Relaxed structures: amorphous Hf91Si9 oxynitride with 22% N

A learned potential made each cell by melting and quenching, and DFT then relaxed it at 0 K.

A cell of the glass, with its volume free (Hf32N14O49Si3), relaxed in r2SCAN+rVV10:
98
Lattice="10.8115 0 0 0 10.8115 0 0 0 10.8115" pbc="T T T"
O 3.33 0.304 0.049
O 10.456 5.268 0.424
Hf 7.046 9.974 0.462
O 8.025 6.075 0.627
Hf 10.334 1.417 0.653
O 4.165 2.603 0.701
O 6.907 3.436 0.662
N 5.76 8.321 0.663
O 1.409 2.485 0.763
N 2.814 6.814 0.96
Si 4.298 1.049 1.08
Hf 9.665 7.226 1.068
N 8.562 0.381 1.269
O 5.837 0.664 1.345
Hf 5.158 4.283 1.402
Hf 1.429 5.26 1.361
O 9.234 2.93 1.569
Hf 4.273 7.614 2.082
Hf 7.503 2.02 2.162
O 3.155 4.24 2.271
O 0.349 6.811 2.4
N 8.851 8.665 2.417
O 0.312 0.989 2.551
O 3.504 0.951 2.557
O 2.266 9.296 2.632
O 5.156 5.901 2.719
Hf 1.654 2.535 2.829
O 0.778 4.206 3.009
N 5.889 3.266 3.131
O 4.64 9.372 3.23
Hf 9.555 10.544 3.181
O 7.989 5.851 3.265
Si 3.276 10.291 3.408
O 8.726 1.517 3.765
O 2.987 6.994 3.764
Hf 1.192 7.967 3.781
Hf 8.122 7.631 3.976
Hf 3.385 5.066 4.215
O 0.29 9.724 4.173
N 6.28 0.618 4.296
Hf 4.762 1.941 4.398
Hf 6.802 4.704 4.373
O 2.845 2.917 4.506
O 6.386 8.081 4.884
N 3.425 0.101 4.967
O 9.827 7.491 5.061
O 8.839 10.143 5.148
Hf 5.321 9.788 5.245
O 7.724 3.274 5.375
Hf 7.812 1.086 5.523
N 5.046 5.112 5.477
O 2.096 5.406 5.715
O 1.376 8.195 5.793
N 7.721 6.06 6.131
Hf 10.646 9.61 6.205
O 0.805 0.567 6.435
N 4.791 2.115 6.41
Si 9.207 6.821 6.463
Hf 5.759 6.846 6.59
N 4.41 8.44 6.608
Hf 2.742 1.244 6.743
O 6.275 10.607 6.904
O 10.108 5.626 6.979
N 10.424 3.167 7.067
Hf 8.472 4.061 7.216
Hf 1.048 4.671 7.191
Hf 4.569 4.019 7.322
Hf 2.552 7.707 7.318
O 8.037 1.847 7.527
O 9.406 8.081 7.456
O 2.585 3.348 7.702
O 6.434 3.717 7.825
O 9.545 10.532 7.781
O 4.26 6.003 7.881
N 3.62 0.054 8.074
Hf 10.365 1.521 8.144
Hf 6.04 1.574 8.113
O 1.01 9.103 8.082
O 1.726 6.202 8.406
O 6.359 7.673 8.394
Hf 5.059 9.379 8.418
O 1.535 1.395 8.838
O 8.339 4.956 9.014
O 4.595 2.663 9.077
N 3.362 8.415 9.219
Hf 9.934 9.061 9.207
Hf 2.188 10.162 9.43
O 6.294 10.752 9.546
O 9.72 2.512 9.844
Hf 2.743 2.675 9.885
Hf 3.315 6.374 9.879
O 0.078 10.666 10.179
O 2.383 4.572 10.324
Hf 6.695 6.967 10.268
O 8.263 8.563 10.303
O 5.185 5.614 10.545
O 0.059 7.956 10.538
Hf 8.766 4.214 10.796

A cell of the glass, with its volume free (Hf33N14O51Si3), relaxed in r2SCAN+rVV10:
101
Lattice="10.773 0 0 0 10.773 0 0 0 10.773" pbc="T T T"
O 0.158 1.454 0.06
Hf 2.32 8.226 0.257
O 2.445 3.221 0.363
N 3.109 10.205 0.482
O 8.475 2.142 0.628
Hf 4.504 3.249 0.63
O 10.765 4.186 0.703
Hf 4.973 10.633 0.788
Hf 5.17 6.721 0.925
O 3.837 5.227 0.979
O 1.238 6.441 0.986
O 6.505 3.739 1.13
Hf 10.058 9.075 1.131
O 9.267 7.213 1.213
N 6.157 8.786 1.439
Hf 10.263 2.438 1.841
Hf 1.97 4.754 1.772
O 5.189 1.585 1.878
O 3.617 7.787 1.869
O 1.04 8.859 2.012
Hf 7.143 2.338 2.432
O 10.221 0.339 2.476
O 4.04 3.505 2.706
O 7.527 0.351 2.793
O 2.436 1.081 2.809
Hf 7.638 7.449 2.821
O 0.917 3.311 2.932
N 5.797 6.351 2.91
O 8.976 9.036 2.928
O 8.875 2.869 3.146
Hf 1.486 10.275 3.394
Si 8.953 10.587 3.44
Hf 4.511 8.474 3.516
O 4.887 10.513 3.583
N 2.321 5.491 3.658
Hf 3.992 1.68 3.79
Hf 4.348 5.033 4.031
O 6.187 2.086 4.351
O 6.481 8.612 4.392
N 8.07 6.456 4.505
N 2.686 8.997 4.462
O 10.629 7.148 4.561
Hf 6.616 10.669 4.839
Hf 1.249 3.931 4.858
O 4.253 6.953 4.924
Hf 1.795 7.074 4.922
O 0.577 10.761 5.041
O 3.24 3.293 5.131
O 9.961 4.538 5.11
N 8.687 10.74 5.061
Si 9.538 6.143 5.217
Hf 6.29 6.746 5.527
O 3.259 0.842 5.558
N 5.701 4.742 5.682
N 1.382 5.458 6.163
O 8.784 2.372 6.303
Hf 6.768 2.911 6.258
Hf 10.143 0.761 6.422
O 0.669 2.598 6.37
Hf 2.753 9.822 6.502
O 6.521 0.715 6.614
O 4.675 9.188 6.724
O 1.49 8.021 6.841
O 9.344 6.149 6.888
Hf 3.126 2.317 7.089
Hf 9.744 3.934 7.162
N 5.127 2.714 7.484
N 6.332 6.907 7.561
O 1.065 10.584 7.578
O 3.843 6.54 7.721
Hf 5.048 4.84 7.825
N 7.644 4.246 7.879
Hf 1.96 5.956 7.939
O 3.664 0.474 7.984
O 3.042 4.215 8.088
O 9.435 10.381 8.057
Hf 5.634 0.78 8.442
Hf 4.846 8.188 8.445
Hf 0.211 8.785 8.395
Hf 7.994 6.302 8.51
O 9.926 2.43 8.704
O 2.001 1.977 8.786
O 0.261 4.811 8.81
O 2.771 9.077 8.763
O 7.43 1.569 9.157
O 9.497 7.516 9.169
O 1.159 7.147 9.446
Hf 2.181 0.099 9.55
N 5.871 9.788 9.644
Hf 9.205 0.762 9.722
Hf 0.837 3.111 9.823
O 5.544 4.397 9.773
Hf 7.424 3.505 9.976
O 4.868 1.565 10.219
O 8.569 5.129 10.199
O 6.857 7.311 10.206
O 4.022 7.429 10.186
N 0.488 9.616 10.241
Hf 10.373 6.105 10.56
Si 6.932 8.909 10.68
O 8.37 9.794 10.766

A cell of the glass, with its volume free (Hf32N14O49Si3), relaxed in r2SCAN+rVV10:
98
Lattice="10.757 0 0 0 10.757 0 0 0 10.757" pbc="T T T"
N 3.889 2.037 0.095
Hf 6.147 2.862 0.306
O 0.14 7.763 0.387
Si 4.898 8.809 0.404
N 6.437 8.079 0.562
O 9.666 4.452 0.782
O 0.252 2.185 0.85
O 5.113 10.394 0.945
Hf 5.937 6.081 1.011
O 2.12 0.027 1.184
O 4.787 4.25 1.17
O 2.313 4.837 1.158
N 3.687 7.823 1.188
O 9.059 0.374 1.355
Hf 9.234 6.558 1.385
Hf 1.651 6.895 1.355
Hf 8.931 2.379 1.522
Hf 7.504 9.763 1.488
Hf 0.123 9.975 1.653
Hf 0.61 3.884 1.926
O 9.062 8.594 1.856
Hf 3.669 0.866 2.09
N 6.935 2.303 2.096
O 7.559 6.025 2.32
O 0.159 5.943 2.439
O 2.587 2.513 2.5
O 1.195 8.526 2.627
Hf 3.565 4.503 2.819
Si 3.875 7.487 2.934
N 5.047 6.27 2.964
N 10.062 3.006 3.213
O 2.617 6.398 3.27
O 6.956 9.885 3.33
O 0.379 0.174 3.406
O 5.038 1.049 3.763
O 1.733 4.149 3.876
O 3.702 8.717 3.903
O 2.765 0.336 4.015
Hf 6.406 2.451 4.132
O 4.721 3.715 4.21
Hf 1.373 1.906 4.287
Hf 6.523 5.99 4.336
O 7.438 4.236 4.416
Hf 1.702 9.345 4.446
O 7.335 7.678 4.788
Si 7.236 9.306 4.819
Hf 9.318 3.589 4.992
Hf 1.122 5.815 5.002
O 10.044 5.372 5.394
O 1.301 7.681 5.445
O 8.552 9.975 5.431
O 7.985 1.956 5.488
Hf 4.192 0.626 5.625
O 5.842 9.661 5.614
N 0.003 2.347 5.759
N 2.787 2.081 5.938
O 0.518 10.297 5.928
O 5.36 5.48 5.984
O 5.538 2.357 6.214
Hf 3.825 3.771 6.237
Hf 9.602 0.67 6.336
O 3.054 9.773 6.398
O 1.944 4.727 6.505
Hf 5.022 8.891 7.294
O 3.916 7.148 7.51
O 5.041 0.161 7.598
Hf 7.14 2.389 7.569
O 9.137 3.237 7.641
Hf 0.503 3.303 7.637
Hf 1.44 10.148 7.698
O 8.18 0.67 7.838
N 6.549 7.645 7.892
Hf 5.625 5.803 7.963
N 0.138 1.069 8.249
O 4.206 4.123 8.194
O 7.059 4.399 8.16
O 9.572 8.637 8.505
O 10.481 5.144 8.554
O 1.521 8.35 8.563
O 2.725 0.363 8.895
O 6.012 1.921 9.221
Hf 10.699 7.079 9.201
Hf 3.208 7.429 9.301
Hf 7.801 8.224 9.334
N 1.68 3.205 9.351
Hf 4.605 0.473 9.527
Hf 8.738 4.428 9.504
N 4.464 9.067 9.525
Hf 9.191 0.625 9.613
O 4.656 6.004 9.888
Hf 3.294 4.041 10.083
O 1.796 6.239 10.055
N 8.767 6.563 10.097
O 7.657 10.114 10.127
Hf 1.517 1.334 10.245
N 8.366 2.433 10.235
O 0.129 10.48 10.421
O 6.955 4.664 10.729

A cell of the glass, with its volume free (Hf32N14O51Si4), relaxed in r2SCAN+rVV10:
101
Lattice="10.8088 0 0 0 10.8088 0 0 0 10.8088" pbc="T T T"
Hf 10.531 1.881 0.287
Hf 1.904 10.011 0.414
Hf 4.957 0.526 0.513
Si 7.228 7.489 0.509
O 10.382 6.273 0.653
O 7.354 3.649 0.825
O 2.41 3.725 0.771
O 10.272 3.848 0.773
N 5.573 7.813 0.766
O 2.273 6.383 0.966
N 1.13 0.877 1.225
O 4.571 2.336 1.232
Hf 8.787 5.191 1.243
O 3.721 10.042 1.512
Hf 10.449 8.074 1.554
O 6.218 10.395 1.841
Hf 8.083 0.348 1.928
N 8.008 7.093 2.048
N 9.324 9.647 2.215
O 9.699 1.642 2.316
N 1.243 9.135 2.347
Si 6.802 3.505 2.369
Hf 4.963 8.74 2.5
Hf 3.297 3.192 2.629
O 5.486 4.341 2.754
O 7.205 2.045 2.928
O 4.723 6.71 2.978
Hf 0.6 0.339 3.091
N 8.047 4.489 3.171
O 1.809 2.092 3.412
O 4.458 1.889 3.542
Hf 6.623 6.135 3.534
O 10.347 7.292 3.537
Hf 9.052 2.708 3.917
Hf 8.593 8.659 3.905
O 10.705 3.934 4.043
O 6.447 8.488 3.97
O 3.054 4.293 4.327
O 3.353 8.324 4.296
Hf 1.177 8.455 4.298
O 7.949 10.665 4.323
Hf 3.55 6.231 4.619
O 10.505 1.395 4.684
O 1.906 10.46 4.702
O 1.479 6.441 4.816
O 10.355 9.633 4.775
Hf 10.328 5.679 4.941
O 8.346 6.688 4.94
Si 4.518 1.712 5.091
Hf 1.228 2.763 5.25
O 4.762 0.127 5.272
O 5.64 5.885 5.263
O 8.299 2.036 5.665
O 5.543 2.78 5.806
Hf 6.459 9.858 5.793
O 3.146 2.147 5.927
Hf 9.303 0.198 6.02
Hf 3.205 9.655 5.984
O 9.086 4.444 6.201
N 8.305 8.97 6.175
O 0.873 4.546 6.438
Si 8.613 7.362 6.512
O 10.217 6.95 6.633
Hf 7.363 3.559 6.678
N 3.495 5.866 6.713
O 1.87 8.272 6.657
N 5.034 8.71 6.771
Hf 4.071 3.916 6.888
N 0.429 1.919 7.028
O 6.809 0.481 7.13
Hf 5.546 6.649 7.225
Hf 1.537 6.364 7.423
O 7.57 6.66 7.499
N 5.802 4.539 7.781
O 3.113 10.595 7.781
Hf 10.324 3.635 7.899
O 9.121 10.737 8.07
Hf 1.792 1.313 8.422
O 3.068 3.051 8.391
N 8.21 3.086 8.488
O 0.074 5.353 8.792
Hf 4.523 9.327 8.76
Hf 7.31 1.107 8.984
O 5.01 7.342 8.991
O 2.413 6.02 9.243
O 0.658 2.875 9.522
O 0.567 0.228 9.586
Hf 6.647 4.191 9.685
O 5.897 10.415 9.697
N 5.802 2.27 9.799
Hf 9.571 9.884 9.787
O 3.131 8.715 10.045
O 3.23 0.893 10.19
Hf 3.858 3.077 10.27
O 4.793 4.874 10.427
O 8.21 8.521 10.471
O 7.516 5.965 10.561
Hf 3.868 6.772 10.648
O 0.294 8.798 10.601
N 8.68 0.708 10.707
Hf 1.062 5.137 10.67

A cell of the glass, with its volume free (Hf32N14O49Si3), relaxed in r2SCAN+rVV10:
98
Lattice="10.7526 0 0 0 10.7526 0 0 0 10.7526" pbc="T T T"
Si 8.937 6.317 0.145
Hf 6.791 8.783 0.057
N 5.663 10.466 0.328
Hf 3.696 10.674 0.296
O 7.523 5.552 0.392
Hf 9.223 1.025 0.484
O 1.962 3.52 0.662
N 5.755 3.588 0.651
Hf 1.721 5.555 0.714
O 5.463 7.408 0.742
N 3.725 5.595 0.822
O 1.343 9.634 0.973
Hf 10.279 8.732 1.207
O 3.935 1.685 1.287
Hf 6.01 1.611 1.436
O 8.88 3.288 1.381
O 9.647 6.764 1.538
O 0.298 1.124 1.639
Hf 0.157 3.115 1.58
Hf 5.745 5.531 1.598
O 7.921 8.78 1.741
O 1.491 7.198 1.88
Hf 3.455 7.731 1.909
O 0.526 4.925 2.238
O 3.931 9.667 2.224
O 8.612 0.458 2.354
O 4.834 6.808 3.08
O 6.716 2.282 3.181
N 10.411 9.186 3.179
O 6.761 5.048 3.282
Hf 10.676 6.533 3.45
Hf 10.413 0.784 3.491
Hf 8.391 3.671 3.593
Hf 8.238 9.384 3.629
N 10.301 2.797 3.716
O 4.449 0.963 4.104
O 2.758 8.154 4.052
Hf 4.519 9.644 4.17
O 6.483 10.276 4.231
O 7.765 7.577 4.379
N 9.447 5.274 4.458
O 1.304 0.404 4.573
O 1.465 5.817 4.57
Hf 6.066 6.409 4.737
Hf 1.192 9.143 4.847
O 9.089 0.161 4.994
Hf 6.265 1.5 5.021
O 2.043 3.17 5.012
O 10.475 7.716 5.153
Hf 2.998 1.595 5.431
O 7.851 2.828 5.387
Hf 0.372 4.167 5.502
O 5.241 8.186 5.488
O 3.276 10.125 5.624
O 4.434 5.444 5.65
Hf 2.841 6.603 5.854
O 4.891 2.589 6.104
Hf 8.863 6.739 6.104
N 6.934 5.866 6.537
Hf 9 1.379 6.564
O 1.756 8.353 6.659
O 7.033 0.803 6.866
O 10.651 2.579 6.888
O 7.966 8.577 6.887
O 9.908 5.182 7.039
N 1.775 5.257 7.051
O 2.324 0.976 7.205
Hf 5.709 4.261 7.153
Hf 6.051 8.473 7.421
Hf 3.001 9.725 7.613
O 3.911 7.629 7.742
O 10.033 7.639 7.671
N 9.962 0.224 7.948
O 4.95 10.14 7.899
Si 2.66 4.605 8.316
N 6.811 3.089 8.442
Hf 0.242 6.141 8.384
Hf 0.8 1.488 8.507
Hf 9.161 9.222 8.539
N 4.315 4.751 8.685
Hf 6.212 0.953 8.84
O 2.194 3.157 8.867
O 7.241 9.801 8.994
O 6.103 7.483 9.154
N 1.994 10.437 9.333
O 2.056 5.777 9.452
O 4.381 1.555 9.556
Hf 4.278 6.808 9.638
O 0.517 7.937 9.953
O 9.978 5.366 10.059
O 8.604 7.697 10.123
O 10.466 2.248 10.156
Hf 7.515 3.571 10.257
Si 1.696 9.034 10.25
N 3.255 8.394 10.521
O 9.496 9.982 10.542
N 7.386 1.565 10.569
Hf 3.817 3.234 10.56

A cell of the glass, with its volume free (Hf32N14O49Si3), relaxed in r2SCAN+rVV10:
98
Lattice="10.5916 0 0 0 10.5916 0 0 0 10.5916" pbc="T T T"
Hf 4.001 1.227 0.086
Hf 4.368 4.462 0.176
Si 1.502 9.367 0.178
O 7.431 2.352 0.324
O 2.584 8.151 0.33
O 4.526 6.554 0.412
O 6.15 9.004 0.584
O 2.442 5.013 0.797
Hf 6.487 7.002 0.88
N 0.213 2.498 1.097
N 9.599 4.783 1.265
O 0.467 7.182 1.342
O 5.661 0.753 1.368
O 0.527 9.893 1.375
O 4.52 2.86 1.527
N 6.446 4.894 1.459
O 8.617 7.665 1.647
O 2.941 0.584 1.654
O 8.057 10.506 1.704
Hf 2.458 6.74 2.069
Hf 6.546 2.635 2.194
Si 9.807 3.324 2.171
Hf 1.152 1.119 2.338
Hf 9.451 9.427 2.649
Hf 6.202 9.724 2.602
O 8.461 2.734 2.84
O 2.242 2.793 2.848
O 6.062 7.582 2.772
Hf 9.95 6.239 2.88
O 2.267 8.254 3.229
Hf 3.892 1.417 3.324
O 1.24 5.66 3.344
O 4.407 9.923 3.326
O 10.187 0.489 3.568
O 3.795 5.853 3.621
O 10.382 3.725 3.731
N 6.109 1.365 3.921
Hf 6.316 5.942 3.949
O 6.625 3.934 4.013
O 10.042 8.014 3.966
O 7.753 9.378 3.985
N 2.165 0.575 4.22
N 8.402 5.914 4.263
Hf 1.757 3.852 4.457
Hf 3.019 9.299 4.671
O 3.726 2.873 4.825
Hf 8.64 3.894 5.038
Si 3.567 5.977 5.275
Hf 7.695 0.454 5.368
Hf 0.481 0.623 5.481
Hf 5.622 2.903 5.473
O 6.609 7.245 5.497
Hf 8.613 7.889 5.487
O 5.026 5.24 5.672
O 3.806 7.539 5.682
N 9.098 1.956 5.819
O 9.511 9.848 5.852
O 4.662 9.988 5.877
O 1.2 2.586 6.051
N 2.31 5.153 6.086
O 1.548 9.505 6.115
O 9.952 4.566 6.464
N 6.44 1.359 6.636
O 7.121 3.993 6.661
Hf 5.576 8.401 6.746
N 7.378 9.356 6.902
O 9.763 7.376 7.107
Hf 4.678 0.668 7.49
N 4.787 2.986 7.46
Hf 0.632 5.927 7.527
O 2.744 1.108 7.641
Hf 10.107 2.715 7.566
Hf 2.754 3.283 7.643
O 0.179 0.56 7.711
Hf 5.421 5.043 7.739
Hf 1.891 9.749 8.038
Hf 9.109 9.799 7.981
O 1.949 7.505 8.063
O 3.949 9.207 8.209
Hf 6.907 2.435 8.345
O 5.507 7.057 8.273
N 0.972 3.808 8.546
N 3.637 5.234 8.732
O 8.278 0.857 8.766
O 8.721 3.478 8.853
Hf 3.625 7.253 9.189
N 5.581 0.897 9.309
O 6.127 4.171 9.436
O 0.055 5.955 9.506
O 0.435 8.976 9.532
O 8.467 9.052 9.763
O 3.258 2.875 9.852
O 2.332 10.55 9.985
O 7.885 6.36 10.068
Hf 9.616 7.438 10.415
Hf 7.205 0.112 10.454
Hf 0.817 4.208 10.552
Hf 7.945 4.371 10.586
